Relaxed point defects in Mg2Si2As3P (C2)

Each is one defect in a periodic cell, named by the atoms that it adds and removes. Nearby atoms may have rearranged, and its site needn't be the most stable one. Unless it was free, the lattice is the bulk crystal's, which may come from another functional.

Mg in place of one As atom (As17Mg13P6Si12, charge -2, atomic moments summing to 0.3 μB), loosely relaxed in r2SCAN:
48
Lattice="-3.2197 8.83 -5.1342 3.2197 8.83 5.1342 5.5776 0 -10.284" pbc="T T T"
As 3.405 7.294 -11.774
As 3.433 13.14 -11.484
Mg 1.399 8.793 -10.981
As 5.539 16.001 -10.319
Mg 4.405 3.026 -10.13
Mg 3.765 5.861 -9.63
Mg 3.949 11.706 -9.407
As 1.862 10.247 -8.85
Si 6.023 14.686 -8.41
Si 6.074 3.015 -8.218
Si 5.886 8.577 -8.238
P 4.215 1.656 -7.738
P 4.033 7.427 -7.71
P 4.237 13.525 -7.644
Si 2.394 2.833 -7.104
Si 2.3 8.712 -7.106
Si 2.387 14.651 -7.03
As 6.622 10.208 -6.782
As 0.477 7.341 -6.605
As 0.631 13.163 -6.609
Mg 4.604 11.661 -5.918
Mg 4.619 5.831 -5.808
Mg -1.454 8.994 -5.832
As 2.773 4.122 -5.165
As 2.737 9.995 -5.161
As 2.699 15.976 -5.093
Mg 6.821 8.816 -4.58
Mg 0.919 5.887 -4.471
Mg 0.934 11.76 -4.436
As 4.968 7.274 -3.654
As 5.007 13.143 -3.735
As -1.025 10.281 -3.573
Si 3.249 2.838 -3.223
Si 3.197 8.754 -3.198
Si 3.15 14.636 -3.193
P 1.358 1.863 -2.565
P 1.427 7.542 -2.595
P 1.347 13.44 -2.564
Si 0.177 3.741 -1.899
Si -0.367 8.732 -1.938
Si -0.467 14.613 -1.906
As 3.789 10.244 -1.468
Mg 1.69 5.674 -0.886
Mg 1.789 11.728 -0.709
As 0.062 9.881 0.068
Mg 3.978 8.868 0.796
As 2.161 13.24 1.326
As 2.05 7.103 1.398

Mg in place of one Si atom (As18Mg13P6Si11, charge -2), relaxed in r2SCAN:
48
Lattice="-3.2197 8.83 -5.1342 3.2197 8.83 5.1342 5.5776 0 -10.284" pbc="T T T"
As 3.364 7.318 -11.772
As 3.456 13.295 -11.625
Mg 1.388 8.844 -11.005
As 5.474 9.935 -10.29
Mg 3.769 5.846 -9.659
Mg 3.768 11.835 -9.558
As 1.823 10.241 -8.824
Si 6.004 14.678 -8.364
Mg 5.979 2.846 -8.324
Si 5.989 8.738 -8.346
P 3.955 1.582 -7.669
P 4.199 7.504 -7.725
P 4.231 13.466 -7.654
Si 2.421 8.734 -7.099
Si 2.39 14.617 -7.054
Si 2.244 2.782 -7.047
As 6.616 10.25 -6.651
As 0.599 7.335 -6.59
As 0.644 13.119 -6.55
Mg 4.634 5.827 -5.833
Mg -1.289 8.936 -5.768
Mg 4.723 11.789 -5.794
As 2.768 4.095 -5.135
As 2.934 9.964 -5.148
As 2.784 15.942 -5.133
Mg 0.931 5.845 -4.457
Mg 6.886 8.836 -4.441
Mg 1.113 11.708 -4.394
As 4.977 7.23 -3.666
As -0.793 10.212 -3.627
As 4.977 13.198 -3.622
Si 3.231 2.845 -3.184
Si 3.204 8.685 -3.177
Si 3.204 14.681 -3.18
P 1.396 1.684 -2.59
P 1.358 13.553 -2.604
P 1.445 7.445 -2.537
Si -0.43 2.928 -2.048
Si -0.362 8.679 -1.998
Si -0.433 14.741 -1.867
As 3.581 10.264 -1.466
Mg 1.548 11.765 -0.824
Mg 1.873 5.803 -0.655
As -0.026 4.174 -0.17
As 0.06 16.041 0.031
Mg 4.133 8.859 0.667
As 2.122 13.16 1.3
As 2.207 7.312 1.463

Mg in place of one Si atom (As18Mg13P6Si11, charge -1, atomic moments summing to 0.5 μB), relaxed in r2SCAN:
48
Lattice="-3.2197 8.83 -5.1342 3.2197 8.83 5.1342 5.5776 0 -10.284" pbc="T T T"
As 3.361 7.321 -11.775
As 3.513 13.224 -11.655
Mg 1.381 8.837 -10.993
As 5.482 9.937 -10.27
As 5.601 16.045 -10.244
Mg 3.765 5.857 -9.639
Mg 3.772 11.83 -9.529
As 1.822 10.236 -8.822
Mg 5.975 2.833 -8.376
Si 6 14.678 -8.367
Si 5.985 8.73 -8.331
P 3.974 1.567 -7.674
P 4.203 7.494 -7.701
P 4.215 13.486 -7.655
Si 2.261 2.779 -7.058
Si 2.405 8.727 -7.098
Si 2.378 14.642 -7.059
As 0.592 7.332 -6.576
As 6.586 10.255 -6.641
As 0.638 13.136 -6.557
Mg 4.656 5.774 -5.847
Mg -1.334 8.913 -5.793
Mg 4.688 11.807 -5.805
As 2.774 4.079 -5.138
As 2.886 9.962 -5.144
As 2.773 15.946 -5.128
Mg 0.937 5.83 -4.459
Mg 6.857 8.834 -4.441
Mg 1.151 11.822 -4.38
As 4.961 7.219 -3.698
As -0.685 10.195 -3.657
As 4.98 13.196 -3.629
Si 3.226 2.841 -3.178
Si 3.201 8.689 -3.175
Si 3.22 14.693 -3.178
P 1.383 1.689 -2.583
P 1.443 7.449 -2.551
P 1.383 13.575 -2.564
Si -0.452 2.927 -2.059
Si -0.356 8.674 -1.959
Si -0.425 14.747 -1.867
As 3.597 10.258 -1.466
Mg 1.566 11.755 -0.817
Mg 1.874 5.829 -0.657
As -0.017 4.18 -0.193
Mg 4.132 8.861 0.673
As 2.111 13.16 1.296
As 2.207 7.314 1.469

Si in place of one Mg atom (As18Mg11P6Si13, charge +2), relaxed in r2SCAN:
48
Lattice="-3.2197 8.83 -5.1342 3.2197 8.83 5.1342 5.5776 0 -10.284" pbc="T T T"
As 3.398 13.183 -11.723
As 3.273 7.394 -11.641
Si 1.409 8.816 -10.959
As 5.545 4.044 -10.205
Mg 3.827 11.787 -9.598
Mg 3.775 5.851 -9.532
As 1.814 10.176 -8.952
Si 6.042 2.794 -8.251
Si 6.043 8.747 -8.34
Si 5.931 14.681 -8.331
P 4.23 7.553 -7.728
P 4.162 13.468 -7.702
P 4.184 1.515 -7.578
Si 2.356 14.674 -7.172
Si 2.311 2.796 -7.052
Si 2.402 8.694 -7.127
As 0.602 7.305 -6.619
As 6.584 10.238 -6.603
As 0.628 13.141 -6.634
Mg 4.617 5.853 -5.875
Mg 4.6 11.748 -5.856
Mg -1.379 8.828 -5.845
As 2.759 4.124 -5.177
As 2.749 10.008 -5.19
As 2.85 16.029 -5.211
Mg 6.927 8.781 -4.476
Mg 0.947 5.901 -4.447
Mg 0.966 11.768 -4.442
As 4.926 7.307 -3.738
As -0.987 10.223 -3.671
As 5.05 13.129 -3.705
As -1.026 4.443 -3.584
Si 3.186 2.856 -3.263
Si 3.131 8.737 -3.218
Si 3.306 14.648 -3.202
P 1.392 1.689 -2.57
P 1.436 13.514 -2.645
P 1.335 7.531 -2.54
Si -0.4 14.649 -1.968
Si -0.436 2.86 -1.922
Si -0.416 8.811 -1.901
As 3.701 10.243 -1.492
Mg 1.819 5.794 -0.696
Mg 1.844 11.892 -0.686
As 0.07 10.054 0.027
As -0.001 15.919 -0.011
Mg 4.116 8.886 0.681
As 2.228 7.274 1.427
